Relaxed surfaces of HgCd3Se4 (P-43m)

Miller indices refer to the conventional cell with roughly a = 6.2 Å. A slab's termination, or an adsorbate's site, needn't be the most stable one. Unless it was free, the lattice is the bulk crystal's, which may come from another functional.

A (110) slab (9 Cd, 3 Hg and 12 Se atoms), relaxed in r2SCAN+rVV10:
24
Lattice="6.1133 0 0 0 8.6455 0 0 0 27.3483" pbc="T T F"
Se 1.362 0.247 6.991
Cd 3.057 7.495 7.996
Cd 6.096 0.029 9.14
Se 4.275 2.059 9.093
Se 4.783 6.312 9.366
Hg 6.015 3.501 10.075
Cd 3.184 6.632 11.402
Se 1.472 8.627 11.435
Cd 3.144 2.022 11.484
Se 1.701 4.328 11.6
Se 4.645 2.089 13.674
Cd 0.03 4.281 13.674
Se 4.534 6.391 13.674
Hg 0.078 8.488 13.674
Se 1.701 4.328 15.749
Cd 3.144 2.022 15.864
Cd 3.184 6.632 15.946
Se 1.472 8.627 15.913
Hg 6.015 3.501 17.274
Se 4.783 6.312 17.982
Cd 6.096 0.029 18.208
Se 4.275 2.059 18.255
Cd 3.057 7.495 19.353
Se 1.362 0.247 20.357

A (110) slab (15 Cd, 5 Hg and 20 Se atoms), relaxed in r2SCAN+rVV10 with the first 16 atoms held:
40
Lattice="6.1133 0 0 0 8.6455 0 0 0 33.8466" pbc="T T F"
Cd 0 0 13.688
Se 4.575 2.147 13.688
Hg 0 4.323 13.688
Se 4.575 6.498 13.688
Se 1.538 0 15.836
Cd 3.057 2.161 15.85
Cd 3.057 6.484 15.85
Se 1.538 4.323 15.864
Hg 0 0 18.011
Se 4.575 2.176 18.011
Cd 0 4.323 18.011
Se 4.575 6.47 18.011
Se 1.538 0 20.187
Cd 3.057 2.161 20.172
Se 1.538 4.323 20.158
Cd 3.057 6.484 20.172
Se 1.431 0 6.944
Se 1.367 4.323 7.027
Cd 2.601 2.172 7.744
Cd 2.601 6.473 7.744
Hg 0.066 0 9.171
Cd 6.088 4.323 9.254
Se 4.574 2.151 9.421
Se 4.574 6.494 9.421
Se 1.481 0 11.495
Se 1.494 4.323 11.471
Cd 3.016 2.155 11.574
Cd 3.016 6.491 11.574
Cd 6.091 0 22.3
Hg 6.037 4.323 22.257
Se 4.526 2.136 22.375
Se 4.526 6.509 22.375
Se 1.542 4.323 24.421
Se 1.525 0 24.452
Cd 3.054 2.157 24.624
Cd 3.054 6.489 24.624
Hg 5.614 0 26.121
Cd 5.681 4.323 26.082
Se 4.441 2.189 26.85
Se 4.441 6.457 26.85
